Relaxed crystal structures

La5GeS4 (I4/m), relaxed in r2SCAN+rVV10:
{"group": "I4/m", "cell": {"a": 9.42, "c": 5.946}, "sites": [["La", "2a", 0, 0, 0], ["La", "8h", 0.1987, 0.399, 0], ["Ge", "2b", 0, 0, 0.5], ["S", "8h", 0.1018, 0.699, 0]]}

CsKGeS3 (C2/m), relaxed in r2SCAN+rVV10:
{"group": "C2/m", "cell": {"a": 13.515, "b": 6.918, "c": 9.805, "beta": 127.63}, "sites": [["Cs", "4i", 0.1979, 0, 0.8195], ["K", "4i", 0.4192, 0, 0.6405], ["Ge", "4i", 0.1253, 0, 0.1913], ["S", "4g", 0, 0.2423, 0], ["S", "4i", 0.123, 0, 0.4088], ["S", "4i", 0.3072, 0, 0.2489]]}

Rb2Ge2S5 (C2/c), relaxed in r2SCAN+rVV10:
{"group": "C2/c", "cell": {"a": 15.315, "b": 15.375, "c": 9.082, "beta": 106.94}, "sites": [["Rb", "8f", 0.1345, 0.0716, 0.1314], ["Rb", "8f", 0.1555, 0.3646, 0.3801], ["Ge", "8f", 0.0673, 0.2035, 0.6177], ["Ge", "8f", 0.1074, 0.3733, 0.9065], ["S", "4e", 0, 0.542, 0.25], ["S", "4e", 0, 0.8847, 0.25], ["S", "8f", 0.0422, 0.2847, 0.0414], ["S", "8f", 0.1201, 0.1261, 0.4703], ["S", "8f", 0.1753, 0.2876, 0.7691], ["S", "8f", 0.2092, 0.4483, 0.0632]]}

CsKGeS2 (C2/m), relaxed in r2SCAN+rVV10:
{"group": "C2/m", "cell": {"a": 12.74, "b": 7.049, "c": 8.963, "beta": 123.6}, "sites": [["Cs", "4i", 0.1952, 0, 0.8287], ["K", "4i", 0.4364, 0, 0.6774], ["Ge", "4i", 0.1139, 0, 0.2251], ["S", "4g", 0, 0.241, 0], ["S", "4i", 0.3069, 0, 0.2722]]}

CsKGeS2 (P-1), relaxed in r2SCAN+rVV10:
{"group": "P-1", "cell": {"a": 8.358, "b": 7.116, "c": 7.17, "alpha": 115.12, "beta": 118.67, "gamma": 87.05}, "sites": [["Cs", "2i", 0.3128, 0.4295, 0.0985], ["K", "2i", 0.1818, 0.7978, 0.6935], ["Ge", "2i", 0.2711, 0.007, 0.3989], ["S", "2i", 0.2285, 0.3431, 0.4969], ["S", "2i", 0.4643, 0.9677, 0.2308]]}

Cu2CdGeS4 (Pmn21), relaxed in r2SCAN+rVV10:
{"group": "Pmn2_1", "cell": {"a": 7.665, "b": 6.502, "c": 6.271}, "sites": [["Cu", "4b", 0.2491, 0.1725, 0], ["Cd", "2a", 0, 0.3423, 0.4981], ["Ge", "2a", 0, 0.6776, 0.9953], ["S", "2a", 0, 0.3443, 0.9023], ["S", "2a", 0, 0.7052, 0.3522], ["S", "4b", 0.2308, 0.8453, 0.8621]]}

CuAlGeS4 (I-4), relaxed in r2SCAN+rVV10:
{"group": "I-4", "cell": {"a": 5.292, "c": 10.014}, "sites": [["Cu", "2a", 0, 0, 0], ["Al", "2b", 0, 0, 0.5], ["Ge", "2c", 0, 0.5, 0.25], ["S", "8g", 0.2488, 0.2471, 0.3707]]}

CuGaGeS4 (I-4), relaxed in r2SCAN+rVV10:
{"group": "I-4", "cell": {"a": 5.301, "c": 9.995}, "sites": [["Cu", "2a", 0, 0, 0], ["Ga", "2b", 0, 0, 0.5], ["Ge", "2c", 0, 0.5, 0.25], ["S", "8g", 0.2522, 0.2483, 0.3693]]}

Li4GeS4 (Pnma), relaxed in r2SCAN+rVV10:
{"group": "Pnma", "cell": {"a": 14.005, "b": 7.705, "c": 6.128}, "sites": [["Li", "4a", 0, 0, 0], ["Li", "4c", 0.0879, 0.25, 0.3722], ["Li", "8d", 0.1776, 0.5006, 0.8139], ["Ge", "4c", 0.4113, 0.25, 0.8528], ["S", "4c", 0.0625, 0.25, 0.7686], ["S", "4c", 0.4147, 0.25, 0.2131], ["S", "8d", 0.1567, 0.5135, 0.2198]]}
